Relaxed surfaces of Co6AlGe (P4/mmm)

Miller indices refer to the conventional cell with roughly a = 4.0 Å, c = 5.7 Å. A slab's termination, or an adsorbate's site, needn't be the most stable one. Unless it was free, the lattice is the bulk crystal's, which may come from another functional.

A (100) slab with C added as an adsorbate (6 Al, 1 C, 36 Co and 6 Ge atoms, net moment 57 μB), relaxed in r2SCAN with the first 24 atoms held:
49
Lattice="3.9978 5.6565 0 -3.9978 5.6565 0 0 0 24.0145" pbc="T T F"
Ge -1.999 5.657 5.584
Ge 1.999 5.657 5.584
Co 0 1.445 5.796
Co 0 4.211 5.796
Co 0 7.102 5.796
Co 0 9.868 5.796
Co -1.999 2.828 5.871
Co 1.999 2.828 5.871
Co 0 0 7.67
Co 0 5.657 7.67
Al 0 2.828 7.776
Co -1.999 4.294 7.77
Co 1.999 4.294 7.77
Co -1.999 7.019 7.77
Co 1.999 7.019 7.77
Al 0 8.485 7.776
Co 0 1.397 9.758
Co -1.999 2.828 9.758
Co 1.999 2.828 9.758
Co 0 4.259 9.758
Ge -1.999 5.657 9.758
Ge 1.999 5.657 9.758
Co 0 7.054 9.758
Co 0 9.916 9.758
Co -1.999 4.247 11.743
Co 1.999 4.267 11.746
Co 1.999 7.048 11.733
Al -0.003 2.829 11.758
Co -3.994 5.656 11.769
Co -0.004 5.656 11.769
Co -1.999 7.064 11.754
Al 0.003 8.485 11.758
Co 1.999 2.894 13.725
Ge -1.999 5.63 13.703
Ge 1.999 5.687 13.723
Co 1.999 8.41 13.723
Co 0.046 1.412 13.795
Co -0.024 4.248 13.795
Co -0.046 7.068 13.795
Co 0.024 9.904 13.795
Co -1.999 4.104 15.68
Co 1.999 4.324 15.697
Co 1.999 6.997 15.712
Co -1.999 7.22 15.673
Co -3.95 5.66 15.826
Co -0.048 5.66 15.826
Al -0.004 2.832 15.861
Al 0.004 8.489 15.861
C -1.999 5.659 16.48

A (100) slab with CH3 added as an adsorbate (6 Al, 1 C, 36 Co, 6 Ge and 3 H atoms, net moment 57.7 μB), relaxed in r2SCAN with the first 24 atoms held:
52
Lattice="3.9978 5.6565 0 -3.9978 5.6565 0 0 0 24.0145" pbc="T T F"
Ge -1.999 5.657 5.584
Ge 1.999 5.657 5.584
Co 0 1.445 5.796
Co 0 4.211 5.796
Co 0 7.102 5.796
Co 0 9.868 5.796
Co -1.999 2.828 5.871
Co 1.999 2.828 5.871
Co 0 0 7.67
Co 0 5.657 7.67
Al 0 2.828 7.776
Co -1.999 4.294 7.77
Co 1.999 4.294 7.77
Co -1.999 7.019 7.77
Co 1.999 7.019 7.77
Al 0 8.485 7.776
Co 0 1.397 9.758
Co -1.999 2.828 9.758
Co 1.999 2.828 9.758
Co 0 4.259 9.758
Ge -1.999 5.657 9.758
Ge 1.999 5.657 9.758
Co 0 7.054 9.758
Co 0 9.916 9.758
Al -0.008 2.824 11.734
Co -0.009 5.657 11.749
Al -0.008 8.489 11.734
Co 1.99 4.249 11.767
Co -2.003 4.255 11.751
Co 3.992 5.657 11.761
Co -2.003 7.058 11.751
Co 1.99 7.064 11.767
Co -0.03 4.23 13.742
Ge -2.021 5.657 13.723
Ge 1.996 5.657 13.71
Co -0.03 7.083 13.742
Co -0.007 1.427 13.755
Co 1.982 2.811 13.802
Co 1.982 8.502 13.802
Co -0.007 9.886 13.755
Co -2.013 4.31 15.712
Co 1.985 4.286 15.658
Co 0.042 5.657 15.681
Co -2.013 7.003 15.712
Co 1.985 7.027 15.658
Al -0.023 2.848 15.828
Co 3.944 5.657 15.785
Al -0.023 8.465 15.828
C -2.666 5.657 17.324
H -2.099 4.771 17.685
H -2.099 6.542 17.685
H -3.62 5.657 17.881

A (100) slab with CH3 added as an adsorbate (6 Al, 1 C, 36 Co, 6 Ge and 3 H atoms, net moment 57.2 μB), relaxed in r2SCAN with the first 24 atoms held:
52
Lattice="3.9978 5.6565 0 -3.9978 5.6565 0 0 0 24.0145" pbc="T T F"
Al 0 2.828 5.616
Al 0 8.485 5.616
Co 0 0 5.795
Co -1.999 4.296 5.841
Co 1.999 4.296 5.841
Co 0 5.657 5.795
Co -1.999 7.017 5.841
Co 1.999 7.017 5.841
Co -1.999 2.828 7.7
Co 1.999 2.828 7.7
Co 0 1.434 7.754
Co 0 4.223 7.754
Ge -1.999 5.657 7.796
Ge 1.999 5.657 7.796
Co 0 7.091 7.754
Co 0 9.879 7.754
Co 0 0 9.758
Al 0 2.828 9.758
Co -1.999 4.259 9.758
Co 1.999 4.259 9.758
Co 0 5.657 9.758
Co -1.999 7.054 9.758
Co 1.999 7.054 9.758
Al 0 8.485 9.758
Co 1.999 2.828 11.747
Ge -1.994 5.647 11.735
Ge 2.003 5.666 11.735
Co 0.008 1.391 11.761
Co -1.996 2.828 11.763
Co 0.008 4.266 11.761
Co 0 7.048 11.751
Co 0 9.921 11.751
Al -0.002 2.828 13.739
Co -1.997 4.285 13.745
Co 2.017 4.283 13.719
Co -1.981 7.03 13.719
Co 2.001 7.028 13.745
Al 0.014 8.485 13.724
Co -3.986 5.65 13.844
Co 0.012 5.663 13.844
Co 1.956 2.828 15.599
Co 0.003 1.44 15.721
Co -1.968 2.828 15.707
Co 0.004 4.216 15.721
Co -0.001 7.138 15.747
Co -0.001 9.831 15.747
Ge 2.012 5.624 15.837
Ge -1.986 5.689 15.837
C 0.694 8.484 17.351
H 0.179 7.601 17.772
H 1.707 8.483 17.796
H 0.178 9.364 17.775

A (100) slab (6 Al, 36 Co and 6 Ge atoms, net moment 57.5 μB), relaxed in r2SCAN with the first 24 atoms held:
48
Lattice="3.9978 5.6565 0 -3.9978 5.6565 0 0 0 24.0145" pbc="T T F"
Ge -1.999 5.657 5.584
Ge 1.999 5.657 5.584
Co 0 1.445 5.796
Co 0 4.211 5.796
Co 0 7.102 5.796
Co 0 9.868 5.796
Co -1.999 2.828 5.871
Co 1.999 2.828 5.871
Co 0 0 7.67
Co 0 5.657 7.67
Al 0 2.828 7.776
Co -1.999 4.294 7.77
Co 1.999 4.294 7.77
Co -1.999 7.019 7.77
Co 1.999 7.019 7.77
Al 0 8.485 7.776
Co 0 1.397 9.758
Co -1.999 2.828 9.758
Co 1.999 2.828 9.758
Co 0 4.259 9.758
Ge -1.999 5.657 9.758
Ge 1.999 5.657 9.758
Co 0 7.054 9.758
Co 0 9.916 9.758
Al -0.002 2.828 11.735
Al -0.002 8.485 11.735
Co -2.001 4.252 11.752
Co 1.997 4.253 11.753
Co -0.002 5.657 11.764
Co 3.996 5.657 11.765
Co -2.001 7.061 11.752
Co 1.997 7.06 11.753
Ge -2.005 5.657 13.711
Ge 1.995 5.657 13.71
Co -0.003 1.438 13.751
Co 1.993 2.828 13.806
Co -0.006 4.218 13.75
Co -0.006 7.095 13.75
Co 1.993 8.485 13.806
Co -0.003 9.875 13.751
Co -2.001 4.297 15.663
Co 1.995 4.297 15.663
Co -0.002 5.657 15.706
Co 3.994 5.657 15.709
Co -2.001 7.016 15.663
Co 1.995 7.016 15.663
Al -0.003 2.828 15.885
Al -0.003 8.485 15.885
